Relaxed crystal structures

Ho2Mg (Cmcm), relaxed in r2SCAN:
{"group": "Cmcm", "cell": {"a": 3.703, "b": 16.962, "c": 5.404}, "sites": [["Ho", "4c", 0, 0.0905, 0.25], ["Ho", "4c", 0, 0.7722, 0.25], ["Mg", "4c", 0, 0.4319, 0.25]]}

HoMgAu (P-62m), relaxed in r2SCAN:
{"group": "P-62m", "cell": {"a": 7.511, "c": 4.075}, "sites": [["Ho", "3f", 0.5876, 0, 0], ["Mg", "3g", 0.2456, 0, 0.5], ["Au", "2d", "1/3", "2/3", 0.5], ["Au", "1a", 0, 0, 0]]}

Ho3Mg2N4 (R-3m), relaxed in r2SCAN:
{"group": "R-3m", "cell": {"a": 3.465, "c": 34.869}, "sites": [["Ho", "3a", 0, 0, 0], ["Ho", "6c", 0, 0, 0.4101], ["Mg", "6c", 0, 0, 0.1914], ["N", "6c", 0, 0, 0.2916], ["N", "6c", 0, 0, 0.126]]}

Ho3Mg2P4 (R-3m), relaxed in r2SCAN:
{"group": "R-3m", "cell": {"a": 4.086, "c": 39.494}, "sites": [["Ho", "3a", 0, 0, 0], ["Ho", "6c", 0, 0, 0.4104], ["Mg", "6c", 0, 0, 0.1905], ["P", "6c", 0, 0, 0.2929], ["P", "6c", 0, 0, 0.1229]]}

Ho5Mg3P5S2 (P3m1), relaxed in r2SCAN:
{"group": "P3m1", "cell": {"a": 4.041, "c": 22.885}, "sites": [["P", "1a", 0, 0, 0], ["Ho", "1c", "2/3", "1/3", 0.0818], ["P", "1b", "1/3", "2/3", 0.1448], ["Ho", "1a", 0, 0, 0.2144], ["P", "1c", "2/3", "1/3", 0.2852], ["Ho", "1b", "1/3", "2/3", 0.3495], ["S", "1a", 0, 0, 0.4221], ["Ho", "1c", "2/3", "1/3", 0.4935], ["P", "1b", "1/3", "2/3", 0.5595], ["Ho", "1a", 0, 0, 0.6277], ["P", "1c", "2/3", "1/3", 0.703], ["Mg", "1b", "1/3", "2/3", 0.7422], ["S", "1b", "1/3", "2/3", 0.8565], ["Mg", "1a", 0, 0, 0.8847], ["Mg", "1b", "1/3", "2/3", 0.972]]}

Ho5Mg3P5S2 (P3m1), relaxed in PBEsol:
{"group": "P3m1", "cell": {"a": 4.011, "c": 22.642}, "sites": [["P", "1a", 0, 0, 0], ["Ho", "1c", "2/3", "1/3", 0.0796], ["P", "1b", "1/3", "2/3", 0.143], ["Ho", "1a", 0, 0, 0.2122], ["P", "1c", "2/3", "1/3", 0.2822], ["Ho", "1b", "1/3", "2/3", 0.3471], ["S", "1a", 0, 0, 0.4181], ["Ho", "1c", "2/3", "1/3", 0.4883], ["P", "1b", "1/3", "2/3", 0.5547], ["Ho", "1a", 0, 0, 0.6225], ["P", "1c", "2/3", "1/3", 0.6969], ["Mg", "1b", "1/3", "2/3", 0.7377], ["S", "1b", "1/3", "2/3", 0.8529], ["Mg", "1a", 0, 0, 0.8827], ["Mg", "1b", "1/3", "2/3", 0.9699]]}

Ho2MgNi2 (P4/mbm), relaxed in r2SCAN:
{"group": "P4/mbm", "cell": {"a": 7.292, "c": 3.681}, "sites": [["Ho", "4h", 0.1718, 0.6718, 0.5], ["Ni", "4g", 0.3804, 0.8804, 0], ["Mg", "2a", 0, 0, 0]]}

Ho3Mg2Si2P2 (R-3m), relaxed in r2SCAN:
{"group": "R-3m", "cell": {"a": 4.136, "c": 40.566}, "sites": [["Ho", "3a", 0, 0, 0], ["Ho", "6c", 0, 0, 0.411], ["Mg", "6c", 0, 0, 0.1892], ["P", "6c", 0, 0, 0.2943], ["Si", "6c", 0, 0, 0.1197]]}

Ho3Mg2Sb4 (R-3m), relaxed in r2SCAN:
{"group": "R-3m", "cell": {"a": 4.496, "c": 42.859}, "sites": [["Ho", "3a", 0, 0, 0], ["Ho", "6c", 0, 0, 0.4101], ["Mg", "6c", 0, 0, 0.1896], ["Sb", "6c", 0, 0, 0.2934], ["Sb", "6c", 0, 0, 0.1211]]}

Ho2MgSi2 (P4/mbm), relaxed in r2SCAN:
{"group": "P4/mbm", "cell": {"a": 7.131, "c": 4.179}, "sites": [["Ho", "4h", 0.1785, 0.6785, 0.5], ["Si", "4g", 0.3821, 0.8821, 0], ["Mg", "2a", 0, 0, 0]]}
